Relaxed structures: WOBr2I2

In WOBr2I2, every W atom was replaced by Mo or Te. Each began in the structure of WOBr2I2, and the atoms and the lattice relaxed within its symmetry.

WOBr2I2 (C2/m), relaxed in vdW-DF-cx (SIESTA):
{"group": "C2/m", "cell": {"a": 13.183, "b": 3.79, "c": 9.16, "beta": 132.24}, "sites": [["Br", "4i", 0.2448, 0, 0.1659], ["I", "4i", 0.0741, 0, 0.3581], ["O", "2b", 0, 0.5, 0], ["W", "2a", 0, 0, 0]]}

MoOBr2I2 (C2/m), relaxed in rVV10 (our DFT code):
{"group": "C2/m", "cell": {"a": 13.158, "b": 3.788, "c": 9.168, "beta": 132.3}, "sites": [["Br", "4i", 0.2498, 0, 0.17], ["I", "4i", 0.0747, 0, 0.3626], ["Mo", "2a", 0, 0, 0], ["O", "2b", 0, 0.5, 0]]}

MoOBr2I2 (C2/m), relaxed in vdW-DF-cx (SIESTA):
{"group": "C2/m", "cell": {"a": 13.094, "b": 3.761, "c": 9.109, "beta": 132.4}, "sites": [["Br", "4i", 0.2478, 0, 0.1669], ["I", "4i", 0.0768, 0, 0.3634], ["Mo", "2a", 0, 0, 0], ["O", "2b", 0, 0.5, 0]]}

TeOBr2I2 (C2/m), unstable to distortion according to a learned potential, relaxed in rVV10 (our DFT code):
{"group": "C2/m", "cell": {"a": 11.417, "b": 4.117, "c": 8.454, "beta": 110.0}, "sites": [["Br", "4i", 0.2441, 0.5, 0.8113], ["I", "4i", 0.0823, 0, 0.4055], ["O", "2b", 0, 0.5, 0], ["Te", "2a", 0, 0, 0]]}

TeOBr2I2 (C2/m), held on the lattice of WOBr2I2, relaxed in r2SCAN+rVV10 (our DFT code):
{"group": "C2/m", "cell": {"a": 13.219, "b": 3.773, "c": 9.173, "beta": 132.07}, "sites": [["Br", "4i", 0.2429, 0.5, 0.8181], ["I", "4i", 0.0696, 0, 0.3689], ["O", "2b", 0, 0.5, 0], ["Te", "2a", 0, 0, 0]]}

TeOBr2I2 (C2/m), held on the lattice of WOBr2I2, relaxed in rVV10 (our DFT code):
{"group": "C2/m", "cell": {"a": 13.209, "b": 3.817, "c": 9.188, "beta": 132.05}, "sites": [["Br", "4i", 0.2331, 0.5, 0.8167], ["I", "4i", 0.0791, 0, 0.3867], ["O", "2b", 0, 0.5, 0], ["Te", "2a", 0, 0, 0]]}
